Relaxed structures from a DFT study of atomic H adsorbed on Ir(111) precovered with 5.8 I per nm²

They can include metastable forms and reference structures, such as a clean host or a free molecule. Learned potentials proposed many of the starting structures, and made any amorphous part.

A slab (HI6Ir96), relaxed in rev-vdW-DF2 with the first 64 atoms held:
103
Lattice="10.9144 0 0 -5.4572 9.4522 0 0 0 27.5" pbc="T T F"
Ir 1.364 0.788 6
Ir 4.093 0.788 6
Ir 6.822 0.788 6
Ir 9.55 0.788 6
Ir 0 3.151 6
Ir 2.729 3.151 6
Ir 5.457 3.151 6
Ir 8.186 3.151 6
Ir -1.364 5.514 6
Ir 1.364 5.514 6
Ir 4.093 5.514 6
Ir 6.822 5.514 6
Ir -2.729 7.877 6
Ir 0 7.877 6
Ir 2.729 7.877 6
Ir 5.457 7.877 6
Ir 0 0 8.228
Ir 2.729 0 8.228
Ir 5.457 0 8.228
Ir 8.186 0 8.228
Ir -1.364 2.363 8.228
Ir 1.364 2.363 8.228
Ir 4.093 2.363 8.228
Ir 6.822 2.363 8.228
Ir -2.729 4.726 8.228
Ir 0 4.726 8.228
Ir 2.729 4.726 8.228
Ir 5.457 4.726 8.228
Ir -4.093 7.089 8.228
Ir -1.364 7.089 8.228
Ir 1.364 7.089 8.228
Ir 4.093 7.089 8.228
Ir 0 1.575 10.456
Ir 2.729 1.575 10.456
Ir 5.457 1.575 10.456
Ir 8.186 1.575 10.456
Ir -1.364 3.938 10.456
Ir 1.364 3.938 10.456
Ir 4.093 3.938 10.456
Ir 6.822 3.938 10.456
Ir -2.729 6.301 10.456
Ir 0 6.301 10.456
Ir 2.729 6.301 10.456
Ir 5.457 6.301 10.456
Ir -4.093 8.665 10.456
Ir -1.364 8.665 10.456
Ir 1.364 8.665 10.456
Ir 4.093 8.665 10.456
Ir 1.364 0.788 12.684
Ir 4.093 0.788 12.684
Ir 6.822 0.788 12.684
Ir 9.55 0.788 12.684
Ir 0 3.151 12.684
Ir 2.729 3.151 12.684
Ir 5.457 3.151 12.684
Ir 8.186 3.151 12.684
Ir -1.364 5.514 12.684
Ir 1.364 5.514 12.684
Ir 4.093 5.514 12.684
Ir 6.822 5.514 12.684
Ir -2.729 7.877 12.684
Ir 0 7.877 12.684
Ir 2.729 7.877 12.684
Ir 5.457 7.877 12.684
Ir 5.468 0 14.9
Ir -1.354 2.354 14.94
Ir 1.36 2.364 14.898
Ir 4.088 2.359 14.924
Ir 6.831 2.366 14.886
Ir -2.718 4.713 14.929
Ir 0.003 4.726 14.93
Ir 2.736 4.726 14.884
Ir 5.469 4.724 14.913
Ir -4.095 7.097 14.906
Ir -1.375 7.07 14.909
Ir 1.38 7.083 14.899
Ir 4.104 7.084 14.928
Ir -2.715 9.442 14.907
Ir 2.726 9.447 14.923
Ir 5.453 9.45 14.896
Ir -0.012 1.579 17.085
Ir 2.765 1.577 17.083
Ir 5.45 1.564 17.089
Ir 8.203 1.558 17.101
Ir 1.377 3.94 17.084
Ir 4.109 3.924 17.085
Ir 6.834 3.908 17.077
Ir -2.728 6.301 17.106
Ir -0.003 6.271 17.075
Ir 2.753 6.298 17.09
Ir 5.47 6.318 17.103
Ir -4.084 8.655 17.067
Ir -1.368 8.667 17.074
Ir 1.399 8.657 17.081
Ir 4.091 8.66 17.138
Ir -1.337 3.93 17.196
H 4.047 8.645 18.741
I 1.411 0.835 19.324
I 6.745 2.215 19.348
I -0.006 7.873 19.322
I 2.856 4.76 19.364
I 6.788 6.254 19.476
I -1.048 3.948 19.868

A slab (HI6Ir96), relaxed in rev-vdW-DF2 with the first 64 atoms held:
103
Lattice="10.9144 0 0 -5.4572 9.4522 0 0 0 27.5" pbc="T T F"
Ir 1.364 0.788 6
Ir 4.093 0.788 6
Ir 6.822 0.788 6
Ir 9.55 0.788 6
Ir 0 3.151 6
Ir 2.729 3.151 6
Ir 5.457 3.151 6
Ir 8.186 3.151 6
Ir -1.364 5.514 6
Ir 1.364 5.514 6
Ir 4.093 5.514 6
Ir 6.822 5.514 6
Ir -2.729 7.877 6
Ir 0 7.877 6
Ir 2.729 7.877 6
Ir 5.457 7.877 6
Ir 0 0 8.228
Ir 2.729 0 8.228
Ir 5.457 0 8.228
Ir 8.186 0 8.228
Ir -1.364 2.363 8.228
Ir 1.364 2.363 8.228
Ir 4.093 2.363 8.228
Ir 6.822 2.363 8.228
Ir -2.729 4.726 8.228
Ir 0 4.726 8.228
Ir 2.729 4.726 8.228
Ir 5.457 4.726 8.228
Ir -4.093 7.089 8.228
Ir -1.364 7.089 8.228
Ir 1.364 7.089 8.228
Ir 4.093 7.089 8.228
Ir 0 1.575 10.456
Ir 2.729 1.575 10.456
Ir 5.457 1.575 10.456
Ir 8.186 1.575 10.456
Ir -1.364 3.938 10.456
Ir 1.364 3.938 10.456
Ir 4.093 3.938 10.456
Ir 6.822 3.938 10.456
Ir -2.729 6.301 10.456
Ir 0 6.301 10.456
Ir 2.729 6.301 10.456
Ir 5.457 6.301 10.456
Ir -4.093 8.665 10.456
Ir -1.364 8.665 10.456
Ir 1.364 8.665 10.456
Ir 4.093 8.665 10.456
Ir 1.364 0.788 12.684
Ir 4.093 0.788 12.684
Ir 6.822 0.788 12.684
Ir 9.55 0.788 12.684
Ir 0 3.151 12.684
Ir 2.729 3.151 12.684
Ir 5.457 3.151 12.684
Ir 8.186 3.151 12.684
Ir -1.364 5.514 12.684
Ir 1.364 5.514 12.684
Ir 4.093 5.514 12.684
Ir 6.822 5.514 12.684
Ir -2.729 7.877 12.684
Ir 0 7.877 12.684
Ir 2.729 7.877 12.684
Ir 5.457 7.877 12.684
Ir 5.468 0 14.899
Ir -1.354 2.353 14.94
Ir 1.36 2.363 14.898
Ir 4.088 2.359 14.924
Ir 6.831 2.366 14.886
Ir -2.718 4.713 14.93
Ir 0.003 4.726 14.93
Ir 2.737 4.726 14.884
Ir 5.469 4.724 14.913
Ir -4.095 7.097 14.907
Ir -1.375 7.07 14.908
Ir 1.38 7.084 14.899
Ir 4.104 7.084 14.928
Ir -2.715 9.442 14.907
Ir 2.726 9.446 14.924
Ir 5.453 9.45 14.896
Ir -0.013 1.579 17.085
Ir 2.765 1.577 17.083
Ir 5.45 1.564 17.089
Ir 8.203 1.557 17.1
Ir 1.376 3.94 17.083
Ir 4.109 3.924 17.086
Ir 6.834 3.908 17.077
Ir -2.728 6.301 17.107
Ir -0.004 6.271 17.074
Ir 2.753 6.298 17.09
Ir 5.471 6.318 17.103
Ir -4.084 8.655 17.067
Ir -1.368 8.667 17.074
Ir 1.399 8.656 17.082
Ir 4.09 8.66 17.137
Ir -1.337 3.93 17.196
H 4.045 8.646 18.74
I 1.407 0.839 19.324
I 6.747 2.209 19.348
I -0.007 7.873 19.323
I 2.854 4.758 19.364
I 6.781 6.261 19.479
I -1.059 3.961 19.869

A slab (HI6Ir96), relaxed in rev-vdW-DF2 with the first 64 atoms held:
103
Lattice="10.9144 0 0 -5.4572 9.4522 0 0 0 27.5" pbc="T T F"
Ir 1.364 0.788 6
Ir 4.093 0.788 6
Ir 6.822 0.788 6
Ir 9.55 0.788 6
Ir 0 3.151 6
Ir 2.729 3.151 6
Ir 5.457 3.151 6
Ir 8.186 3.151 6
Ir -1.364 5.514 6
Ir 1.364 5.514 6
Ir 4.093 5.514 6
Ir 6.822 5.514 6
Ir -2.729 7.877 6
Ir 0 7.877 6
Ir 2.729 7.877 6
Ir 5.457 7.877 6
Ir 0 0 8.228
Ir 2.729 0 8.228
Ir 5.457 0 8.228
Ir 8.186 0 8.228
Ir -1.364 2.363 8.228
Ir 1.364 2.363 8.228
Ir 4.093 2.363 8.228
Ir 6.822 2.363 8.228
Ir -2.729 4.726 8.228
Ir 0 4.726 8.228
Ir 2.729 4.726 8.228
Ir 5.457 4.726 8.228
Ir -4.093 7.089 8.228
Ir -1.364 7.089 8.228
Ir 1.364 7.089 8.228
Ir 4.093 7.089 8.228
Ir 0 1.575 10.456
Ir 2.729 1.575 10.456
Ir 5.457 1.575 10.456
Ir 8.186 1.575 10.456
Ir -1.364 3.938 10.456
Ir 1.364 3.938 10.456
Ir 4.093 3.938 10.456
Ir 6.822 3.938 10.456
Ir -2.729 6.301 10.456
Ir 0 6.301 10.456
Ir 2.729 6.301 10.456
Ir 5.457 6.301 10.456
Ir -4.093 8.665 10.456
Ir -1.364 8.665 10.456
Ir 1.364 8.665 10.456
Ir 4.093 8.665 10.456
Ir 1.364 0.788 12.684
Ir 4.093 0.788 12.684
Ir 6.822 0.788 12.684
Ir 9.55 0.788 12.684
Ir 0 3.151 12.684
Ir 2.729 3.151 12.684
Ir 5.457 3.151 12.684
Ir 8.186 3.151 12.684
Ir -1.364 5.514 12.684
Ir 1.364 5.514 12.684
Ir 4.093 5.514 12.684
Ir 6.822 5.514 12.684
Ir -2.729 7.877 12.684
Ir 0 7.877 12.684
Ir 2.729 7.877 12.684
Ir 5.457 7.877 12.684
Ir 0.014 0.002 14.896
Ir 5.455 0.003 14.886
Ir 4.091 2.348 14.926
Ir -1.366 2.364 14.883
Ir 1.369 2.361 14.93
Ir 6.822 2.36 14.914
Ir -0.004 4.721 14.901
Ir 2.747 4.709 14.91
Ir 5.468 4.733 14.908
Ir 8.182 4.719 14.922
Ir -4.077 7.088 14.899
Ir -1.351 7.082 14.925
Ir 1.364 7.09 14.895
Ir 4.091 7.079 14.907
Ir -2.729 9.443 14.945
Ir 2.738 9.445 14.927
Ir 5.462 1.544 17.079
Ir 0.008 1.576 17.081
Ir 8.189 1.561 17.086
Ir -1.367 3.935 17.091
Ir 1.387 3.908 17.074
Ir 4.11 3.939 17.099
Ir 6.827 3.952 17.101
Ir -2.706 6.291 17.134
Ir -0.015 6.294 17.077
Ir 2.753 6.304 17.078
Ir 5.468 6.291 17.072
Ir -1.36 8.649 17.104
Ir -4.064 8.668 17.086
Ir 1.393 8.653 17.09
Ir 4.076 8.666 17.081
Ir 2.72 1.567 17.204
H -2.646 6.274 18.737
I 1.387 5.506 19.321
I 5.429 7.923 19.324
I 9.441 2.385 19.362
I 0.09 9.267 19.358
I 5.504 3.871 19.471
I 2.441 1.599 19.876

A slab (HI6Ir96), relaxed in rev-vdW-DF2 with the first 64 atoms held:
103
Lattice="10.9144 0 0 -5.4572 9.4522 0 0 0 27.5" pbc="T T F"
Ir 1.364 0.788 6
Ir 4.093 0.788 6
Ir 6.822 0.788 6
Ir 9.55 0.788 6
Ir 0 3.151 6
Ir 2.729 3.151 6
Ir 5.457 3.151 6
Ir 8.186 3.151 6
Ir -1.364 5.514 6
Ir 1.364 5.514 6
Ir 4.093 5.514 6
Ir 6.822 5.514 6
Ir -2.729 7.877 6
Ir 0 7.877 6
Ir 2.729 7.877 6
Ir 5.457 7.877 6
Ir 0 0 8.228
Ir 2.729 0 8.228
Ir 5.457 0 8.228
Ir 8.186 0 8.228
Ir -1.364 2.363 8.228
Ir 1.364 2.363 8.228
Ir 4.093 2.363 8.228
Ir 6.822 2.363 8.228
Ir -2.729 4.726 8.228
Ir 0 4.726 8.228
Ir 2.729 4.726 8.228
Ir 5.457 4.726 8.228
Ir -4.093 7.089 8.228
Ir -1.364 7.089 8.228
Ir 1.364 7.089 8.228
Ir 4.093 7.089 8.228
Ir 0 1.575 10.456
Ir 2.729 1.575 10.456
Ir 5.457 1.575 10.456
Ir 8.186 1.575 10.456
Ir -1.364 3.938 10.456
Ir 1.364 3.938 10.456
Ir 4.093 3.938 10.456
Ir 6.822 3.938 10.456
Ir -2.729 6.301 10.456
Ir 0 6.301 10.456
Ir 2.729 6.301 10.456
Ir 5.457 6.301 10.456
Ir -4.093 8.665 10.456
Ir -1.364 8.665 10.456
Ir 1.364 8.665 10.456
Ir 4.093 8.665 10.456
Ir 1.364 0.788 12.684
Ir 4.093 0.788 12.684
Ir 6.822 0.788 12.684
Ir 9.55 0.788 12.684
Ir 0 3.151 12.684
Ir 2.729 3.151 12.684
Ir 5.457 3.151 12.684
Ir 8.186 3.151 12.684
Ir -1.364 5.514 12.684
Ir 1.364 5.514 12.684
Ir 4.093 5.514 12.684
Ir 6.822 5.514 12.684
Ir -2.729 7.877 12.684
Ir 0 7.877 12.684
Ir 2.729 7.877 12.684
Ir 5.457 7.877 12.684
Ir -0.001 0.011 14.916
Ir 5.467 0.003 14.913
Ir -1.358 2.366 14.935
Ir 1.369 2.353 14.948
Ir 4.1 2.356 14.914
Ir 6.822 2.354 14.88
Ir -2.725 4.72 14.898
Ir 0.014 4.719 14.9
Ir 2.732 4.723 14.883
Ir 5.459 4.728 14.921
Ir -4.079 7.083 14.905
Ir -1.351 7.106 14.905
Ir 1.366 7.085 14.92
Ir 4.092 7.09 14.895
Ir -2.735 9.447 14.914
Ir 2.749 9.45 14.927
Ir 2.735 1.554 17.111
Ir 5.488 1.579 17.074
Ir 8.204 1.563 17.092
Ir -1.346 3.922 17.076
Ir 1.382 3.928 17.083
Ir 4.109 3.937 17.086
Ir 6.829 3.945 17.09
Ir -2.736 6.31 17.071
Ir 0.025 6.326 17.081
Ir 2.728 6.302 17.09
Ir 5.476 6.266 17.077
Ir 1.383 8.649 17.135
Ir -4.079 8.661 17.072
Ir -1.349 8.665 17.105
Ir 4.074 8.669 17.091
Ir 0.001 1.585 17.199
H 1.414 8.594 18.738
I -1.382 5.6 19.326
I 5.387 7.736 19.319
I 6.854 2.431 19.35
I 2.752 4.711 19.356
I 3.436 0.343 19.481
I -0.106 1.831 19.874

A slab (HI6Ir96), relaxed in rev-vdW-DF2 with the first 64 atoms held:
103
Lattice="10.9144 0 0 -5.4572 9.4522 0 0 0 27.5" pbc="T T F"
Ir 1.364 0.788 6
Ir 4.093 0.788 6
Ir 6.822 0.788 6
Ir 9.55 0.788 6
Ir 0 3.151 6
Ir 2.729 3.151 6
Ir 5.457 3.151 6
Ir 8.186 3.151 6
Ir -1.364 5.514 6
Ir 1.364 5.514 6
Ir 4.093 5.514 6
Ir 6.822 5.514 6
Ir -2.729 7.877 6
Ir 0 7.877 6
Ir 2.729 7.877 6
Ir 5.457 7.877 6
Ir 0 0 8.228
Ir 2.729 0 8.228
Ir 5.457 0 8.228
Ir 8.186 0 8.228
Ir -1.364 2.363 8.228
Ir 1.364 2.363 8.228
Ir 4.093 2.363 8.228
Ir 6.822 2.363 8.228
Ir -2.729 4.726 8.228
Ir 0 4.726 8.228
Ir 2.729 4.726 8.228
Ir 5.457 4.726 8.228
Ir -4.093 7.089 8.228
Ir -1.364 7.089 8.228
Ir 1.364 7.089 8.228
Ir 4.093 7.089 8.228
Ir 0 1.575 10.456
Ir 2.729 1.575 10.456
Ir 5.457 1.575 10.456
Ir 8.186 1.575 10.456
Ir -1.364 3.938 10.456
Ir 1.364 3.938 10.456
Ir 4.093 3.938 10.456
Ir 6.822 3.938 10.456
Ir -2.729 6.301 10.456
Ir 0 6.301 10.456
Ir 2.729 6.301 10.456
Ir 5.457 6.301 10.456
Ir -4.093 8.665 10.456
Ir -1.364 8.665 10.456
Ir 1.364 8.665 10.456
Ir 4.093 8.665 10.456
Ir 1.364 0.788 12.684
Ir 4.093 0.788 12.684
Ir 6.822 0.788 12.684
Ir 9.55 0.788 12.684
Ir 0 3.151 12.684
Ir 2.729 3.151 12.684
Ir 5.457 3.151 12.684
Ir 8.186 3.151 12.684
Ir -1.364 5.514 12.684
Ir 1.364 5.514 12.684
Ir 4.093 5.514 12.684
Ir 6.822 5.514 12.684
Ir -2.729 7.877 12.684
Ir 0 7.877 12.684
Ir 2.729 7.877 12.684
Ir 5.457 7.877 12.684
Ir 2.742 0 14.909
Ir 5.454 0 14.878
Ir -1.357 2.368 14.902
Ir 1.366 2.36 14.921
Ir 4.108 2.373 14.93
Ir 6.835 2.361 14.939
Ir -2.729 4.729 14.94
Ir 0.001 4.724 14.883
Ir 2.732 4.715 14.893
Ir 5.471 4.709 14.918
Ir -1.36 7.09 14.915
Ir 1.372 7.085 14.923
Ir 4.1 7.093 14.905
Ir 6.819 7.08 14.914
Ir -5.433 9.447 14.906
Ir 2.729 9.45 14.893
Ir 0.045 1.57 17.082
Ir 2.735 1.581 17.137
Ir 5.465 1.579 17.092
Ir 8.191 1.581 17.073
Ir -1.355 3.942 17.087
Ir 1.375 3.921 17.087
Ir 4.097 3.906 17.096
Ir -2.732 6.301 17.106
Ir 0.015 6.3 17.087
Ir 2.716 6.319 17.075
Ir 5.472 6.3 17.075
Ir 1.384 8.65 17.088
Ir 4.107 8.636 17.075
Ir -4.075 8.66 17.101
Ir -1.336 8.675 17.077
Ir 6.847 3.918 17.197
H 2.72 1.619 18.74
I 9.615 0.715 19.324
I 3.941 5.503 19.32
I 0.012 4.752 19.355
I 0.099 9.436 19.353
I -3.43 7.521 19.479
I 7.02 3.705 19.872
